Relaxed structures from a DFT study of CH2CN adsorbed on Co/Si-terminated CoSi(100)

They can include metastable forms and reference structures, such as a clean host or a free molecule. Learned potentials proposed many of the starting structures, and made any amorphous part.

A slab (C2Co48H2NSi48), relaxed in rev-vdW-DF2 with the first 48 atoms held:
101
Lattice="12.4992 0 0 -3.1248 9.3744 0 0 0 22.5" pbc="T T F"
Co 0 2.219 6
Co 6.25 2.219 6
Co 3.125 5.344 6
Co 9.374 5.344 6
Co 0 8.469 6
Co 6.25 8.469 6
Si 0.983 0 6.055
Si 7.232 0 6.055
Si 4.107 3.125 6.055
Si 10.357 3.125 6.055
Si 0.983 6.25 6.055
Si 7.232 6.25 6.055
Si 4.687 0.58 6.874
Si 10.937 0.58 6.874
Co 2.468 1.562 6.929
Co 8.718 1.562 6.929
Si 1.562 3.704 6.874
Si 7.812 3.704 6.874
Co -0.657 4.687 6.929
Co 5.593 4.687 6.929
Si -1.562 6.829 6.874
Si 4.687 6.829 6.874
Co 2.468 7.812 6.929
Co 8.718 7.812 6.929
Co 4.687 2.468 8.21
Co 10.937 2.468 8.21
Co 1.562 5.593 8.21
Co 7.812 5.593 8.21
Co -1.562 8.718 8.21
Co 4.687 8.718 8.21
Si 0.58 1.562 8.264
Si 6.829 1.562 8.264
Si 3.704 4.687 8.264
Si 9.954 4.687 8.264
Si 0.58 7.812 8.264
Si 6.829 7.812 8.264
Co 5.344 0 9.139
Co 11.594 0 9.139
Si 3.125 0.983 9.084
Si 9.374 0.983 9.084
Co 2.219 3.125 9.139
Co 8.469 3.125 9.139
Si 0 4.107 9.084
Si 6.25 4.107 9.084
Co -0.906 6.25 9.139
Co 5.344 6.25 9.139
Si 3.125 7.232 9.084
Si 9.374 7.232 9.084
Co 0.027 2.217 10.415
Co 6.261 2.213 10.428
Co 3.138 5.34 10.43
Co 9.386 5.337 10.416
Co 0.014 8.458 10.429
Co 6.259 8.482 10.431
Si 7.231 0.008 10.507
Si 4.111 3.116 10.499
Si 10.367 3.119 10.469
Si 0.988 6.249 10.493
Si 7.229 6.254 10.476
Si -2.134 9.365 10.488
Si 4.695 0.558 11.31
Si 10.95 0.571 11.302
Co 2.492 1.523 11.313
Si 1.583 3.691 11.299
Si 7.812 3.687 11.328
Co -0.629 4.679 11.305
Co 5.607 4.66 11.311
Si -1.54 6.81 11.325
Si 4.691 6.823 11.306
Co 2.478 7.779 11.325
Co 8.729 7.795 11.288
Co 8.723 1.572 11.359
Co 4.751 2.482 12.623
Co 11 2.484 12.568
Co 1.599 5.605 12.622
Co 7.845 5.622 12.578
Co -1.528 8.707 12.613
Co 4.727 8.74 12.623
Si 9.958 4.652 12.681
Si 0.621 1.53 12.837
Si 6.857 7.805 12.839
Si 6.871 1.546 12.883
Si 3.736 4.669 12.851
Si 0.565 7.725 12.882
Co 2.226 3.058 13.399
Si 0.107 4.018 13.444
Co 5.341 6.201 13.412
Si 9.42 7.191 13.433
Co 2.197 9.306 13.412
Co 8.467 9.327 13.413
Si 3.22 0.925 13.467
Si 9.491 0.943 13.485
Si 6.341 4.091 13.473
Si 3.221 7.184 13.476
Co 8.508 3.071 13.568
Co -0.994 6.06 13.61
N 9.196 3.781 15.252
C 10.008 4.573 15.577
C -1.49 5.566 15.646
H -0.573 5.214 16.138
H -1.841 6.494 16.118

A slab (C2Co48H2NSi48), relaxed in rev-vdW-DF2 with the first 48 atoms held:
101
Lattice="12.4992 0 0 -3.1248 9.3744 0 0 0 22.5" pbc="T T F"
Co 0 2.219 6
Co 6.25 2.219 6
Co 3.125 5.344 6
Co 9.374 5.344 6
Co 0 8.469 6
Co 6.25 8.469 6
Si 0.983 0 6.055
Si 7.232 0 6.055
Si 4.107 3.125 6.055
Si 10.357 3.125 6.055
Si 0.983 6.25 6.055
Si 7.232 6.25 6.055
Si 4.687 0.58 6.874
Si 10.937 0.58 6.874
Co 2.468 1.562 6.929
Co 8.718 1.562 6.929
Si 1.562 3.704 6.874
Si 7.812 3.704 6.874
Co -0.657 4.687 6.929
Co 5.593 4.687 6.929
Si -1.562 6.829 6.874
Si 4.687 6.829 6.874
Co 2.468 7.812 6.929
Co 8.718 7.812 6.929
Co 4.687 2.468 8.21
Co 10.937 2.468 8.21
Co 1.562 5.593 8.21
Co 7.812 5.593 8.21
Co -1.562 8.718 8.21
Co 4.687 8.718 8.21
Si 0.58 1.562 8.264
Si 6.829 1.562 8.264
Si 3.704 4.687 8.264
Si 9.954 4.687 8.264
Si 0.58 7.812 8.264
Si 6.829 7.812 8.264
Co 5.344 0 9.139
Co 11.594 0 9.139
Si 3.125 0.983 9.084
Si 9.374 0.983 9.084
Co 2.219 3.125 9.139
Co 8.469 3.125 9.139
Si 0 4.107 9.084
Si 6.25 4.107 9.084
Co -0.906 6.25 9.139
Co 5.344 6.25 9.139
Si 3.125 7.232 9.084
Si 9.374 7.232 9.084
Co 0.007 2.214 10.431
Co 6.256 2.213 10.418
Co 9.389 5.34 10.428
Co 3.134 5.351 10.428
Co 0.014 8.467 10.428
Co 6.281 8.471 10.415
Si 7.241 0.001 10.468
Si 4.103 3.125 10.482
Si 10.354 3.111 10.513
Si 0.981 6.253 10.502
Si 7.238 6.253 10.49
Si -2.141 9.372 10.499
Si 4.697 0.565 11.328
Si 10.947 0.563 11.315
Co 2.483 1.534 11.315
Co 8.749 1.52 11.33
Si 1.565 3.693 11.305
Si 7.817 3.708 11.28
Co -0.645 4.654 11.32
Co 5.605 4.664 11.297
Si -1.549 6.819 11.305
Si 4.707 6.813 11.287
Co 2.471 7.816 11.341
Co 8.744 7.782 11.312
Co 4.744 8.712 12.54
Co 4.718 2.492 12.592
Co 10.957 2.456 12.649
Co 1.6 5.604 12.62
Co 7.854 5.633 12.61
Co -1.49 8.742 12.623
Si 6.837 1.553 12.716
Si 0.604 1.546 12.847
Si 3.736 4.663 12.842
Si 9.981 4.666 12.862
Si 0.631 7.8 12.871
Si 6.85 7.827 12.858
Co 8.432 3.096 13.348
Co 2.212 3.071 13.413
Si 6.337 4.064 13.447
Co -0.905 6.2 13.405
Co 5.344 6.197 13.397
Si 3.236 7.155 13.44
Co 8.484 9.314 13.407
Si 3.23 0.961 13.478
Si 0.082 4.054 13.474
Si 9.483 7.195 13.466
Co 2.279 9.292 13.549
Si 9.447 0.92 13.647
N 6.31 0.267 15.236
C 7.407 0.5 15.588
C 8.802 0.787 15.609
H 9.034 1.736 16.116
H 6.26 9.347 16.065

A slab (C2Co48H2NSi48), relaxed in rev-vdW-DF2 with the first 48 atoms held:
101
Lattice="12.4992 0 0 -3.1248 9.3744 0 0 0 22.5" pbc="T T F"
Co 0 2.219 6
Co 6.25 2.219 6
Co 3.125 5.344 6
Co 9.374 5.344 6
Co 0 8.469 6
Co 6.25 8.469 6
Si 0.983 0 6.055
Si 7.232 0 6.055
Si 4.107 3.125 6.055
Si 10.357 3.125 6.055
Si 0.983 6.25 6.055
Si 7.232 6.25 6.055
Si 4.687 0.58 6.874
Si 10.937 0.58 6.874
Co 2.468 1.562 6.929
Co 8.718 1.562 6.929
Si 1.562 3.704 6.874
Si 7.812 3.704 6.874
Co -0.657 4.687 6.929
Co 5.593 4.687 6.929
Si -1.562 6.829 6.874
Si 4.687 6.829 6.874
Co 2.468 7.812 6.929
Co 8.718 7.812 6.929
Co 4.687 2.468 8.21
Co 10.937 2.468 8.21
Co 1.562 5.593 8.21
Co 7.812 5.593 8.21
Co -1.562 8.718 8.21
Co 4.687 8.718 8.21
Si 0.58 1.562 8.264
Si 6.829 1.562 8.264
Si 3.704 4.687 8.264
Si 9.954 4.687 8.264
Si 0.58 7.812 8.264
Si 6.829 7.812 8.264
Co 5.344 0 9.139
Co 11.594 0 9.139
Si 3.125 0.983 9.084
Si 9.374 0.983 9.084
Co 2.219 3.125 9.139
Co 8.469 3.125 9.139
Si 0 4.107 9.084
Si 6.25 4.107 9.084
Co -0.906 6.25 9.139
Co 5.344 6.25 9.139
Si 3.125 7.232 9.084
Si 9.374 7.232 9.084
Co 0.024 2.218 10.42
Co 6.261 2.214 10.424
Co 3.141 5.339 10.429
Co 9.386 5.335 10.417
Co 0.013 8.456 10.432
Co 6.257 8.482 10.43
Si 7.23 0.008 10.505
Si 4.114 3.116 10.5
Si 10.366 3.118 10.472
Si 0.987 6.248 10.492
Si 7.23 6.253 10.478
Si -2.136 9.366 10.488
Si 4.698 0.559 11.308
Si 10.943 0.576 11.305
Co 2.495 1.522 11.312
Si 1.589 3.69 11.294
Si 7.812 3.685 11.326
Co -0.631 4.679 11.312
Co 5.614 4.659 11.315
Si -1.545 6.808 11.334
Si 4.693 6.82 11.306
Co 2.479 7.777 11.323
Co 8.725 7.798 11.285
Co 8.722 1.569 11.352
Co 4.755 2.479 12.623
Co 10.997 2.494 12.583
Co 1.608 5.603 12.619
Co 7.852 5.629 12.59
Co -1.53 8.713 12.614
Co 4.726 8.736 12.619
Si 9.943 4.635 12.683
Si 0.622 1.527 12.835
Si 6.854 7.812 12.84
Si 6.877 1.544 12.895
Si 3.742 4.666 12.854
Si 0.567 7.727 12.873
Co 2.236 3.053 13.393
Si 0.128 4.007 13.428
Co 5.346 6.198 13.413
Si 9.403 7.217 13.432
Co 2.201 9.301 13.407
Co 8.455 9.339 13.415
Si 3.225 0.921 13.465
Si 9.48 0.962 13.492
Si 6.357 4.085 13.472
Si 3.225 7.182 13.475
Co 8.5 3.064 13.578
Co -0.992 6.085 13.591
N -1.709 5.332 15.261
C 9.965 4.532 15.547
C 8.947 3.567 15.613
H 9.27 2.643 16.11
H 8.03 3.956 16.072

A slab (C2Co48H2NSi48), relaxed in rev-vdW-DF2 with the first 48 atoms held:
101
Lattice="12.4992 0 0 -3.1248 9.3744 0 0 0 22.5" pbc="T T F"
Co 0 2.219 6
Co 6.25 2.219 6
Co 3.125 5.344 6
Co 9.374 5.344 6
Co 0 8.469 6
Co 6.25 8.469 6
Si 0.983 0 6.055
Si 7.232 0 6.055
Si 4.107 3.125 6.055
Si 10.357 3.125 6.055
Si 0.983 6.25 6.055
Si 7.232 6.25 6.055
Si 4.687 0.58 6.874
Si 10.937 0.58 6.874
Co 2.468 1.562 6.929
Co 8.718 1.562 6.929
Si 1.562 3.704 6.874
Si 7.812 3.704 6.874
Co -0.657 4.687 6.929
Co 5.593 4.687 6.929
Si -1.562 6.829 6.874
Si 4.687 6.829 6.874
Co 2.468 7.812 6.929
Co 8.718 7.812 6.929
Co 4.687 2.468 8.21
Co 10.937 2.468 8.21
Co 1.562 5.593 8.21
Co 7.812 5.593 8.21
Co -1.562 8.718 8.21
Co 4.687 8.718 8.21
Si 0.58 1.562 8.264
Si 6.829 1.562 8.264
Si 3.704 4.687 8.264
Si 9.954 4.687 8.264
Si 0.58 7.812 8.264
Si 6.829 7.812 8.264
Co 5.344 0 9.139
Co 11.594 0 9.139
Si 3.125 0.983 9.084
Si 9.374 0.983 9.084
Co 2.219 3.125 9.139
Co 8.469 3.125 9.139
Si 0 4.107 9.084
Si 6.25 4.107 9.084
Co -0.906 6.25 9.139
Co 5.344 6.25 9.139
Si 3.125 7.232 9.084
Si 9.374 7.232 9.084
Co 0.017 2.217 10.425
Co 6.267 2.24 10.427
Co 3.143 5.342 10.431
Co 9.387 5.34 10.421
Co 0.007 8.465 10.425
Co 6.262 8.459 10.424
Si 7.234 -0.001 10.474
Si 4.113 3.138 10.498
Si 10.362 3.122 10.491
Si 0.984 6.247 10.491
Si 7.226 6.235 10.506
Si -2.143 9.37 10.495
Si 4.687 0.577 11.295
Si 10.951 0.56 11.297
Co 2.481 1.541 11.308
Co 8.74 1.525 11.296
Si 1.572 3.698 11.303
Si 7.838 3.691 11.295
Co -0.636 4.659 11.311
Si -1.556 6.816 11.303
Si 4.699 6.821 11.329
Co 2.47 7.801 11.292
Co 8.733 7.77 11.311
Co 5.609 4.674 11.407
Co 4.731 2.471 12.596
Co 11.001 2.477 12.6
Co 1.618 5.628 12.615
Co 7.845 5.574 12.624
Co -1.524 8.73 12.615
Co 4.721 8.763 12.584
Si 0.616 1.535 12.848
Si 6.86 1.555 12.832
Si 3.73 4.671 12.819
Si 0.606 7.806 12.847
Si 6.841 7.775 12.817
Si 9.991 4.672 12.852
Co 8.533 3.039 13.363
Co 2.213 3.08 13.411
Co -0.906 6.195 13.405
Si 3.179 7.252 13.437
Co 2.202 9.343 13.411
Co 8.461 9.302 13.398
Si 9.484 0.914 13.451
Si 3.21 0.952 13.468
Si 0.105 4.072 13.469
Co 5.283 6.259 13.531
Si 9.459 7.169 13.467
Si 6.404 3.963 13.591
C 5.923 4.009 15.501
C 5.587 5.408 15.511
N 5.437 6.587 15.588
H 5.041 3.373 15.663
H 6.728 3.753 16.205

A slab (C2Co48H2NSi48), relaxed in rev-vdW-DF2 with the first 48 atoms held:
101
Lattice="12.4992 0 0 -3.1248 9.3744 0 0 0 22.5" pbc="T T F"
Co 0 2.219 6
Co 6.25 2.219 6
Co 3.125 5.344 6
Co 9.374 5.344 6
Co 0 8.469 6
Co 6.25 8.469 6
Si 0.983 0 6.055
Si 7.232 0 6.055
Si 4.107 3.125 6.055
Si 10.357 3.125 6.055
Si 0.983 6.25 6.055
Si 7.232 6.25 6.055
Si 4.687 0.58 6.874
Si 10.937 0.58 6.874
Co 2.468 1.562 6.929
Co 8.718 1.562 6.929
Si 1.562 3.704 6.874
Si 7.812 3.704 6.874
Co -0.657 4.687 6.929
Co 5.593 4.687 6.929
Si -1.562 6.829 6.874
Si 4.687 6.829 6.874
Co 2.468 7.812 6.929
Co 8.718 7.812 6.929
Co 4.687 2.468 8.21
Co 10.937 2.468 8.21
Co 1.562 5.593 8.21
Co 7.812 5.593 8.21
Co -1.562 8.718 8.21
Co 4.687 8.718 8.21
Si 0.58 1.562 8.264
Si 6.829 1.562 8.264
Si 3.704 4.687 8.264
Si 9.954 4.687 8.264
Si 0.58 7.812 8.264
Si 6.829 7.812 8.264
Co 5.344 0 9.139
Co 11.594 0 9.139
Si 3.125 0.983 9.084
Si 9.374 0.983 9.084
Co 2.219 3.125 9.139
Co 8.469 3.125 9.139
Si 0 4.107 9.084
Si 6.25 4.107 9.084
Co -0.906 6.25 9.139
Co 5.344 6.25 9.139
Si 3.125 7.232 9.084
Si 9.374 7.232 9.084
Co 0.017 2.243 10.431
Co 6.268 2.219 10.425
Co 3.135 5.34 10.42
Co 9.391 5.341 10.43
Co 0.016 8.461 10.422
Co 6.257 8.465 10.425
Si 0.986 0.002 10.472
Si 4.114 3.124 10.489
Si 10.362 3.138 10.503
Si 0.975 6.239 10.511
Si 7.232 6.245 10.491
Si 4.107 9.371 10.495
Si 4.702 0.56 11.298
Si 10.938 0.575 11.298
Co 2.491 1.527 11.295
Co 8.733 1.54 11.309
Si 1.589 3.692 11.296
Si 7.824 3.699 11.306
Co 5.611 4.661 11.31
Si -1.549 6.825 11.314
Si 4.69 6.816 11.303
Co 2.483 7.775 11.313
Co 8.719 7.8 11.289
Co -0.647 4.678 11.413
Co 4.75 2.48 12.597
Co 10.985 2.469 12.602
Co 1.581 5.573 12.626
Co 7.863 5.63 12.618
Co 4.726 8.731 12.614
Co -1.524 8.757 12.577
Si 0.614 1.544 12.836
Si 6.867 1.539 12.846
Si 3.732 4.674 12.85
Si 9.979 4.674 12.841
Si 6.852 7.804 12.844
Si 0.599 7.768 12.851
Si 3.24 0.91 13.446
Co 2.281 3.034 13.364
Co 8.462 3.079 13.411
Co 5.337 6.195 13.406
Si 9.442 7.24 13.424
Co 2.216 9.309 13.4
Co 8.457 9.329 13.418
Si 9.463 0.951 13.47
Si 6.352 4.072 13.468
Si 3.204 7.174 13.469
Si 0.151 3.933 13.585
Co -0.968 6.254 13.55
C -0.622 5.245 15.301
N -0.208 4.072 15.374
C -1.011 6.534 15.607
H -0.238 7.237 15.935
H -1.999 6.693 16.047
